Relaxed structures from a DFT study of AlH3(N(CH3)3) adsorbed on Rh(111)

They can include metastable forms and reference structures, such as a clean host or a free molecule. Learned potentials proposed many of the starting structures, and made any amorphous part.

A slab (AlC3H12NRh64), relaxed in rev-vdW-DF2 with the first 32 atoms held:
81
Lattice="10.7803 0 0 -5.3901 9.336 0 0 0 25" pbc="T T F"
Rh 0 1.556 6
Rh 2.695 1.556 6
Rh 5.39 1.556 6
Rh 8.085 1.556 6
Rh -1.347 3.89 6
Rh 1.347 3.89 6
Rh 4.043 3.89 6
Rh 6.738 3.89 6
Rh -2.695 6.224 6
Rh 0 6.224 6
Rh 2.695 6.224 6
Rh 5.39 6.224 6
Rh -4.043 8.558 6
Rh -1.348 8.558 6
Rh 1.348 8.558 6
Rh 4.043 8.558 6
Rh 1.347 0.778 8.2
Rh 4.043 0.778 8.2
Rh 6.738 0.778 8.2
Rh 9.433 0.778 8.2
Rh 0 3.112 8.2
Rh 2.695 3.112 8.2
Rh 5.39 3.112 8.2
Rh 8.085 3.112 8.2
Rh -1.347 5.446 8.2
Rh 1.347 5.446 8.2
Rh 4.043 5.446 8.2
Rh 6.738 5.446 8.2
Rh -2.695 7.78 8.2
Rh 0 7.78 8.2
Rh 2.695 7.78 8.2
Rh 5.39 7.78 8.2
Rh -1.351 2.338 10.366
Rh 1.342 2.334 10.362
Rh 4.034 2.339 10.366
Rh 6.731 2.348 10.366
Rh -0.009 4.673 10.362
Rh 2.692 4.673 10.362
Rh 5.392 4.682 10.377
Rh 8.072 4.683 10.374
Rh -1.367 7.006 10.374
Rh 1.342 7.003 10.366
Rh 4.049 7.006 10.373
Rh 6.73 7.006 10.401
Rh -2.707 9.327 10.377
Rh -0.015 9.334 10.366
Rh 2.7 9.333 10.364
Rh 5.39 9.328 10.374
Rh -0.026 1.587 12.531
Rh 2.701 1.583 12.53
Rh 5.387 1.558 12.531
Rh 8.069 1.561 12.531
Rh -1.343 3.865 12.531
Rh 1.341 3.894 12.528
Rh 4.022 3.87 12.53
Rh 6.73 3.865 12.531
Rh 0.024 6.232 12.531
Rh 2.654 6.231 12.531
Rh -1.33 8.577 12.531
Rh 1.335 8.569 12.531
Rh 3.998 8.584 12.533
Rh -2.603 6.171 12.635
Rh 5.288 6.179 12.629
Rh -4.055 8.668 12.631
H 5.041 6.065 14.248
H -2.374 6.041 14.254
Al 6.731 7.003 14.32
H -4.078 8.934 14.252
N 6.736 6.99 16.316
H 5.844 5.066 16.4
H 7.629 5.066 16.396
H -1.932 7.176 16.409
H 4.625 7.177 16.424
H -2.824 8.723 16.422
H 5.518 8.723 16.433
C 6.737 5.575 16.784
C -2.821 7.69 16.797
C 5.517 7.69 16.806
H 6.74 5.55 17.886
H -2.804 7.691 17.899
H 5.507 7.69 17.908

A slab (AlC3H12NRh64), relaxed in rev-vdW-DF2 with the first 32 atoms held:
81
Lattice="10.7803 0 0 -5.3901 9.336 0 0 0 25" pbc="T T F"
Rh 0 1.556 6
Rh 2.695 1.556 6
Rh 5.39 1.556 6
Rh 8.085 1.556 6
Rh -1.347 3.89 6
Rh 1.347 3.89 6
Rh 4.043 3.89 6
Rh 6.738 3.89 6
Rh -2.695 6.224 6
Rh 0 6.224 6
Rh 2.695 6.224 6
Rh 5.39 6.224 6
Rh -4.043 8.558 6
Rh -1.348 8.558 6
Rh 1.348 8.558 6
Rh 4.043 8.558 6
Rh 1.347 0.778 8.2
Rh 4.043 0.778 8.2
Rh 6.738 0.778 8.2
Rh 9.433 0.778 8.2
Rh 0 3.112 8.2
Rh 2.695 3.112 8.2
Rh 5.39 3.112 8.2
Rh 8.085 3.112 8.2
Rh -1.347 5.446 8.2
Rh 1.347 5.446 8.2
Rh 4.043 5.446 8.2
Rh 6.738 5.446 8.2
Rh -2.695 7.78 8.2
Rh 0 7.78 8.2
Rh 2.695 7.78 8.2
Rh 5.39 7.78 8.2
Rh 2.693 0.005 10.366
Rh 10.77 0.006 10.366
Rh -1.349 2.346 10.366
Rh 1.342 2.34 10.365
Rh 4.031 2.347 10.365
Rh 6.731 2.338 10.362
Rh -2.69 4.67 10.364
Rh 0.005 4.678 10.394
Rh 2.678 4.678 10.393
Rh 5.373 4.672 10.365
Rh -1.35 7.004 10.364
Rh 1.341 6.993 10.394
Rh 4.034 7.003 10.365
Rh 6.733 7.001 10.366
Rh 0.001 9.331 10.364
Rh 2.684 9.331 10.366
Rh -0.017 1.543 12.527
Rh 2.696 1.54 12.53
Rh 5.383 1.561 12.528
Rh 8.073 1.563 12.529
Rh -1.391 3.878 12.535
Rh 4.07 3.874 12.537
Rh 6.73 3.893 12.528
Rh -2.731 6.231 12.529
Rh 5.405 6.231 12.53
Rh -4.056 8.565 12.529
Rh -1.372 8.585 12.529
Rh 1.336 8.602 12.535
Rh 4.045 8.579 12.527
Rh 1.344 3.809 12.639
Rh -0.093 6.278 12.65
Rh 2.763 6.268 12.639
H 1.318 3.52 14.255
H -0.335 6.418 14.27
H 2.998 6.434 14.257
Al 1.335 5.452 14.352
N 1.36 5.434 16.345
H 0.144 3.697 16.442
H 2.582 3.699 16.404
H 3.474 5.245 16.408
H 2.254 7.356 16.448
H -0.75 5.243 16.471
H 0.468 7.355 16.477
C 0.147 4.723 16.835
C 2.589 4.724 16.798
C 1.367 6.839 16.839
H 0.148 4.703 17.936
H 2.62 4.703 17.899
H 1.385 6.845 17.941
